Relaxed surfaces of Co3Si5 (R-3m)

Miller indices refer to the conventional cell with roughly a = 3.8 Å, c = 23.3 Å. A slab's termination, or an adsorbate's site, needn't be the most stable one. Unless it was free, the lattice is the bulk crystal's, which may come from another functional.

A (10-14) slab (12 Co and 20 Si atoms), relaxed in r2SCAN:
32
Lattice="3.7749 0 0 0 8.8716 0 0 0 24.7435" pbc="T T F"
Si 0 2.035 7.171
Co 1.887 3.298 7.607
Si 1.887 7.72 7.713
Si 0 4.501 7.974
Co 0 0.023 8.135
Si 1.887 1.257 8.664
Co 1.887 5.615 8.679
Si 0 6.935 9.194
Si 1.887 3.559 9.869
Co 0 4.893 10.34
Si 0 0.381 10.393
Si 1.887 6.06 10.916
Co 1.887 1.608 10.963
Si 0 2.838 11.496
Co 0 7.21 11.559
Si 1.887 8.545 12.05
Si 0 5.145 12.693
Si 1.887 1.981 13.247
Co 1.887 6.48 13.184
Co 0 3.211 13.781
Si 0 7.63 13.827
Si 1.887 4.438 14.351
Co 1.887 8.797 14.404
Si 0 1.26 14.875
Si 1.887 6.755 15.549
Si 0 3.562 16.079
Co 0 8.075 16.065
Co 1.887 4.795 16.608
Si 1.887 0.317 16.769
Si 0 5.97 17.03
Co 0 1.521 17.137
Si 1.887 2.784 17.573

A (0001) slab (6 Co and 10 Si atoms), relaxed in r2SCAN with the first 6 atoms held:
16
Lattice="3.7749 0 0 -1.8875 3.2692 0 0 0 28.0411" pbc="T T F"
Si 0 0 11.73
Co 0 2.179 12.517
Si 1.887 1.09 13.304
Si 0 2.179 14.737
Co 1.887 1.09 15.663
Si 0 0 16.38
Si 0 0 7.059
Co 0 2.179 7.894
Si 1.887 1.09 8.6
Co 0 0 9.38
Si 0 2.179 10.291
Co 0 2.179 17.089
Si 1.887 1.09 18.027
Si 0 2.179 19.475
Co 1.887 1.09 20.229
Si 0 0 20.915

A (10-11) slab (24 Co and 40 Si atoms), relaxed in r2SCAN:
64
Lattice="7.5498 0 0 -1.8875 7.8033 0 0 0 26.9685" pbc="T T F"
Si 1.883 3.995 6.965
Si 0.017 6.848 7.834
Si 3.756 6.837 7.833
Co 0.023 4.538 8.056
Co 3.749 4.525 8.052
Si -0.012 2.231 8.349
Si 3.788 2.223 8.37
Co -0.004 0.02 8.615
Co 3.777 0.012 8.659
Si 5.659 5.571 8.841
Si 1.889 5.585 8.954
Co 1.886 3.24 9.314
Co 5.664 3.275 9.274
Si 1.88 0.952 9.59
Si 5.668 0.955 9.597
Si 3.772 4.117 10.25
Si 0.003 4.117 10.25
Si 1.888 7.341 10.894
Si 5.661 7.326 10.853
Co 1.89 5.007 11.249
Co 5.66 5.004 11.246
Si 5.663 2.662 11.532
Si 1.885 2.65 11.556
Co 1.881 0.442 11.867
Co 5.667 0.456 11.867
Si -0.005 6.061 12.169
Si 3.781 6.065 12.167
Co 0.002 3.726 12.508
Co 3.772 3.723 12.508
Si 0 1.391 12.832
Si 3.774 1.388 12.835
Si 1.888 4.583 13.49
Si 5.662 4.59 13.478
Si 0 7.782 14.137
Si 3.776 7.785 14.134
Co -0.002 5.447 14.46
Co 3.778 5.45 14.46
Si 0.005 3.112 14.8
Si 3.769 3.108 14.802
Co 0.006 0.927 15.101
Co 3.77 0.914 15.102
Si 1.886 6.511 15.437
Si 5.664 6.523 15.413
Co 1.89 4.169 15.723
Co 5.66 4.166 15.719
Si 1.889 1.847 16.116
Si 5.662 1.832 16.074
Si -0.003 5.056 16.718
Si 3.778 5.056 16.719
Si 0.007 0.417 17.378
Si 3.769 0.415 17.371
Co 1.886 5.898 17.694
Co 5.664 5.933 17.655
Si 5.661 3.588 18.015
Si 1.891 3.602 18.128
Co 5.66 1.357 18.309
Co 1.892 1.35 18.354
Si 0.012 6.942 18.62
Si 3.761 6.95 18.598
Co -0.023 4.635 18.913
Co 3.801 4.648 18.916
Si -0.017 2.325 19.134
Si 3.794 2.336 19.135
Si 5.666 5.178 20.003

A (10-17) slab (15 Co and 25 Si atoms), relaxed in r2SCAN with the first 15 atoms held:
40
Lattice="3.7749 0 0 -1.8875 10.8578 0 0 0 25.1079" pbc="T T F"
Co 1.887 3.004 10.451
Si 0 4.281 10.722
Co 1.887 5.557 10.993
Si 0 6.981 11.118
Si 0 9.532 11.663
Co 0 0 11.885
Si 1.887 1.326 12.108
Si 1.887 3.877 12.652
Co 0 5.301 12.777
Si 1.887 6.577 13.049
Co 0 7.854 13.32
Si 1.887 9.278 13.445
Si 0 0.971 13.989
Co 1.887 2.297 14.212
Si 0 3.623 14.434
Si 0 5.047 7.197
Co 1.887 6.324 7.271
Si 0 7.715 7.501
Si 0 10.184 7.972
Co 0 0.716 8.18
Si 1.887 1.996 8.275
Co 0 3.279 8.651
Si 1.887 4.686 8.786
Si 1.887 7.276 9.326
Co 0 8.58 9.624
Si 1.887 9.911 9.749
Si 0 1.58 10.301
Si 0 6.174 15.012
Co 1.887 7.591 15.05
Si 0 8.83 15.433
Co 1.887 10.136 15.602
Si 1.887 0.653 15.755
Si 1.887 3.231 16.353
Co 0 4.566 16.541
Si 1.887 5.936 16.764
Si 1.887 8.408 17.347
Co 0 9.843 17.388
Si 0 0.175 17.887
Co 1.887 1.478 17.87
Si 0 2.796 17.946
